Relaxed surfaces of TaPd (P4/nmm)

Miller indices refer to the conventional cell with roughly a = 3.3 Å, c = 6.1 Å. A slab's termination, or an adsorbate's site, needn't be the most stable one. Unless it was free, the lattice is the bulk crystal's, which may come from another functional.

A (001) slab (4 Pd and 4 Ta atoms), relaxed in RPBE:
8
Lattice="3.3294 0 0 0 3.3294 0 0 0 25.568" pbc="T T F"
Pd 2.497 2.497 7.423
Ta 0.832 0.832 8.851
Ta 2.497 2.497 10.593
Pd 0.832 0.832 11.981
Pd 2.497 2.497 13.587
Ta 0.832 0.832 14.975
Ta 2.497 2.497 16.717
Pd 0.832 0.832 18.145

A (001) slab with H added as an adsorbate (1 H, 16 Pd and 16 Ta atoms), relaxed in RPBE with the first 20 atoms held:
33
Lattice="6.6589 0 0 0 6.6589 0 0 0 25.568" pbc="T T F"
Pd 2.497 2.497 6.173
Pd 5.827 2.497 6.173
Pd 2.497 5.827 6.173
Pd 5.827 5.827 6.173
Ta 0.832 0.832 7.601
Ta 4.162 0.832 7.601
Ta 0.832 4.162 7.601
Ta 4.162 4.162 7.601
Ta 2.497 2.497 9.343
Ta 5.827 2.497 9.343
Ta 2.497 5.827 9.343
Ta 5.827 5.827 9.343
Pd 0.832 0.832 10.731
Pd 4.162 0.832 10.731
Pd 0.832 4.162 10.731
Pd 4.162 4.162 10.731
Pd 2.497 2.497 12.337
Pd 5.827 2.497 12.337
Pd 2.497 5.827 12.337
Pd 5.827 5.827 12.337
Ta 0.833 0.838 13.712
Ta 4.161 0.838 13.712
Ta 0.839 4.158 13.733
Ta 4.155 4.158 13.733
Ta 2.497 2.472 15.503
Ta 5.827 2.499 15.46
Ta 5.827 5.848 15.468
Ta 2.497 5.859 15.452
Pd 0.795 0.804 16.908
Pd 4.199 0.804 16.908
Pd 0.849 4.179 16.87
Pd 4.146 4.179 16.87
H 2.497 3.23 17.418

A (001) slab with H added as an adsorbate (1 H, 16 Pd and 16 Ta atoms), relaxed in RPBE with the first 20 atoms held:
33
Lattice="6.6589 0 0 0 6.6589 0 0 0 25.568" pbc="T T F"
Pd 2.497 2.497 6.173
Pd 5.827 2.497 6.173
Pd 2.497 5.827 6.173
Pd 5.827 5.827 6.173
Ta 0.832 0.832 7.601
Ta 4.162 0.832 7.601
Ta 0.832 4.162 7.601
Ta 4.162 4.162 7.601
Ta 2.497 2.497 9.343
Ta 5.827 2.497 9.343
Ta 2.497 5.827 9.343
Ta 5.827 5.827 9.343
Pd 0.832 0.832 10.731
Pd 4.162 0.832 10.731
Pd 0.832 4.162 10.731
Pd 4.162 4.162 10.731
Pd 2.497 2.497 12.337
Pd 5.827 2.497 12.337
Pd 2.497 5.827 12.337
Pd 5.827 5.827 12.337
Ta 0.836 0.836 13.737
Ta 4.153 0.835 13.722
Ta 0.835 4.153 13.722
Ta 4.16 4.16 13.709
Ta 2.515 2.515 15.503
Ta 5.806 2.497 15.454
Ta 2.497 5.806 15.454
Ta 5.809 5.809 15.479
Pd 0.831 0.831 16.855
Pd 4.168 0.806 16.891
Pd 0.806 4.168 16.891
Pd 4.192 4.192 16.916
H 2.131 2.131 17.432

A (001) slab with H added as an adsorbate (1 H, 16 Pd and 16 Ta atoms), relaxed in RPBE with the first 20 atoms held:
33
Lattice="6.6589 0 0 0 6.6589 0 0 0 25.568" pbc="T T F"
Pd 2.497 2.497 6.173
Pd 5.827 2.497 6.173
Pd 2.497 5.827 6.173
Pd 5.827 5.827 6.173
Ta 0.832 0.832 7.601
Ta 4.162 0.832 7.601
Ta 0.832 4.162 7.601
Ta 4.162 4.162 7.601
Ta 2.497 2.497 9.343
Ta 5.827 2.497 9.343
Ta 2.497 5.827 9.343
Ta 5.827 5.827 9.343
Pd 0.832 0.832 10.731
Pd 4.162 0.832 10.731
Pd 0.832 4.162 10.731
Pd 4.162 4.162 10.731
Pd 2.497 2.497 12.337
Pd 5.827 2.497 12.337
Pd 2.497 5.827 12.337
Pd 5.827 5.827 12.337
Ta 0.835 0.835 13.722
Ta 4.159 0.835 13.722
Ta 0.835 4.159 13.722
Ta 4.159 4.159 13.722
Ta 2.497 2.497 15.49
Ta 5.827 2.497 15.452
Ta 2.497 5.827 15.452
Ta 5.827 5.827 15.5
Pd 0.825 0.825 16.89
Pd 4.169 0.825 16.89
Pd 0.825 4.169 16.89
Pd 4.169 4.169 16.89
H 2.497 2.497 17.448

A (001) slab with CO added as an adsorbate (1 C, 1 O, 16 Pd and 16 Ta atoms), relaxed in RPBE with the first 20 atoms held:
34
Lattice="6.6589 0 0 0 6.6589 0 0 0 25.568" pbc="T T F"
Pd 2.497 2.497 6.173
Pd 5.827 2.497 6.173
Pd 2.497 5.827 6.173
Pd 5.827 5.827 6.173
Ta 0.832 0.832 7.601
Ta 4.162 0.832 7.601
Ta 0.832 4.162 7.601
Ta 4.162 4.162 7.601
Ta 2.497 2.497 9.343
Ta 5.827 2.497 9.343
Ta 2.497 5.827 9.343
Ta 5.827 5.827 9.343
Pd 0.832 0.832 10.731
Pd 4.162 0.832 10.731
Pd 0.832 4.162 10.731
Pd 4.162 4.162 10.731
Pd 2.497 2.497 12.337
Pd 5.827 2.497 12.337
Pd 2.497 5.827 12.337
Pd 5.827 5.827 12.337
Ta 0.849 0.849 13.725
Ta 4.145 0.849 13.722
Ta 0.849 4.145 13.724
Ta 4.145 4.145 13.722
Ta 5.825 2.497 15.447
Ta 2.499 5.826 15.446
Ta 5.823 5.826 15.412
Ta 2.499 2.497 15.628
Pd 0.73 0.729 16.892
Pd 4.265 0.731 16.896
Pd 0.731 4.265 16.893
Pd 4.265 4.264 16.897
C 2.48 2.493 17.799
O 2.471 2.491 18.983

A (001) slab with CO added as an adsorbate (1 C, 1 O, 16 Pd and 16 Ta atoms), relaxed in RPBE with the first 20 atoms held:
34
Lattice="6.6589 0 0 0 6.6589 0 0 0 25.568" pbc="T T F"
Pd 2.497 2.497 6.173
Pd 5.827 2.497 6.173
Pd 2.497 5.827 6.173
Pd 5.827 5.827 6.173
Ta 0.832 0.832 7.601
Ta 4.162 0.832 7.601
Ta 0.832 4.162 7.601
Ta 4.162 4.162 7.601
Ta 2.497 2.497 9.343
Ta 5.827 2.497 9.343
Ta 2.497 5.827 9.343
Ta 5.827 5.827 9.343
Pd 0.832 0.832 10.731
Pd 4.162 0.832 10.731
Pd 0.832 4.162 10.731
Pd 4.162 4.162 10.731
Pd 2.497 2.497 12.337
Pd 5.827 2.497 12.337
Pd 2.497 5.827 12.337
Pd 5.827 5.827 12.337
Ta 0.832 0.832 13.729
Ta 4.162 0.832 13.729
Ta 0.819 4.162 13.709
Ta 4.175 4.162 13.709
Ta 2.497 2.553 15.424
Ta 2.497 5.772 15.426
Ta 5.827 2.485 15.489
Ta 5.827 5.841 15.492
Pd 1.015 0.835 16.934
Pd 3.979 0.835 16.934
Pd 0.811 4.161 16.89
Pd 4.183 4.161 16.89
C 2.497 0.84 18.493
O 2.497 0.842 19.659
